Relaxed structures: Ru(0001) on ZrO2(110) (polar orthorhombic hafnia structure)

The metal film is strained to fit the substrate, and the learned potential PET-MAD placed it. DFT then relaxed the substrate's upper half and the film's two nearest planes, with the rest of the film rigid.

The substrate's slab alone (48 O and 24 Zr atoms), relaxed in r2SCAN+rVV10:
72
Lattice="0 5.0843 0 -14.6153 0 0 0 0 29.0083" pbc="T T F"
O -9.794 1.207 5.5
O -2.486 1.207 5.5
O -14.202 3.432 5.522
O -6.895 3.432 5.522
O -9.684 3.839 5.686
O -2.376 3.839 5.686
Zr -11.385 0.017 5.941
Zr -4.077 0.017 5.941
O -13.302 0.846 6.035
O -5.995 0.846 6.035
Zr -8.015 5.009 5.969
Zr -0.707 5.009 5.969
O -11.787 3.279 6.818
O -4.48 3.279 6.818
Zr -9.81 2.534 7.251
Zr -2.503 2.534 7.251
Zr -13.64 2.565 7.267
Zr -6.332 2.565 7.267
O -8.114 1.271 7.598
O -0.806 1.271 7.598
O -10.989 0.742 7.717
O -3.681 0.742 7.717
O -8.056 3.832 7.718
O -0.748 3.832 7.718
O -13.272 1.263 9.092
O -5.965 1.263 9.092
O -10.411 3.255 9.13
O -3.103 3.255 9.13
O -13.171 3.813 9.201
O -5.863 3.813 9.201
Zr -7.686 0.022 9.422
Zr -0.378 0.022 9.422
Zr -11.505 5.067 9.591
Zr -4.197 5.067 9.591
O -9.514 0.711 10.001
O -2.206 0.711 10.001
O -7.998 3.253 10.467
O -0.691 3.253 10.467
Zr -13.325 2.525 10.867
Zr -6.017 2.525 10.867
Zr -9.836 2.566 11.035
Zr -2.528 2.566 11.035
O -14.42 0.713 11.326
O -7.113 0.713 11.326
O -11.659 1.271 11.256
O -4.351 1.271 11.256
O -11.557 3.806 11.364
O -4.25 3.806 11.364
O -9.466 1.292 12.739
O -2.158 1.292 12.739
O -13.837 3.287 12.742
O -6.529 3.287 12.742
O -9.408 3.815 12.859
O -2.101 3.815 12.859
Zr -11.189 0.025 13.191
Zr -3.882 0.025 13.191
Zr -7.71 5.077 13.206
Zr -0.402 5.077 13.206
O -13.042 0.739 13.638
O -5.734 0.739 13.638
O -11.525 3.392 14.424
O -4.218 3.392 14.424
Zr -9.507 2.47 14.488
Zr -2.199 2.47 14.488
Zr -13.443 2.56 14.518
Zr -6.135 2.56 14.518
O -7.837 1.299 14.771
O -0.53 1.299 14.771
O -10.629 0.894 14.935
O -3.321 0.894 14.935
O -7.727 3.751 14.958
O -0.42 3.751 14.958

The strained film alone (48 Ru atoms), relaxed in r2SCAN+rVV10:
48
Lattice="0 5.0843 0 -14.6153 0 0 0 0 29.0083" pbc="T T F"
Ru -13.863 0.333 17.08
Ru -8.991 0.333 17.08
Ru -4.119 0.333 17.08
Ru -11.427 1.604 17.08
Ru -6.555 1.604 17.08
Ru -1.683 1.604 17.08
Ru -13.863 2.875 17.08
Ru -8.991 2.875 17.08
Ru -4.119 2.875 17.08
Ru -11.427 4.146 17.08
Ru -6.555 4.146 17.08
Ru -1.683 4.146 17.08
Ru -10.552 0.334 19.137
Ru -5.68 0.334 19.137
Ru -0.808 0.334 19.137
Ru -12.988 1.605 19.137
Ru -8.116 1.605 19.137
Ru -3.244 1.605 19.137
Ru -10.552 2.876 19.137
Ru -5.68 2.876 19.137
Ru -0.808 2.876 19.137
Ru -12.988 4.147 19.137
Ru -8.116 4.147 19.137
Ru -3.244 4.147 19.137
Ru -13.843 0.335 21.283
Ru -8.972 0.335 21.283
Ru -4.1 0.335 21.283
Ru -11.408 1.606 21.283
Ru -6.536 1.606 21.283
Ru -1.664 1.606 21.283
Ru -13.843 2.877 21.283
Ru -8.972 2.877 21.283
Ru -4.1 2.877 21.283
Ru -11.408 4.148 21.283
Ru -6.536 4.148 21.283
Ru -1.664 4.148 21.283
Ru -10.596 0.335 23.411
Ru -5.724 0.335 23.411
Ru -0.852 0.335 23.411
Ru -13.031 1.606 23.411
Ru -8.16 1.606 23.411
Ru -3.288 1.606 23.411
Ru -10.596 2.877 23.411
Ru -5.724 2.877 23.411
Ru -0.852 2.877 23.411
Ru -13.031 4.148 23.411
Ru -8.16 4.148 23.411
Ru -3.288 4.148 23.411
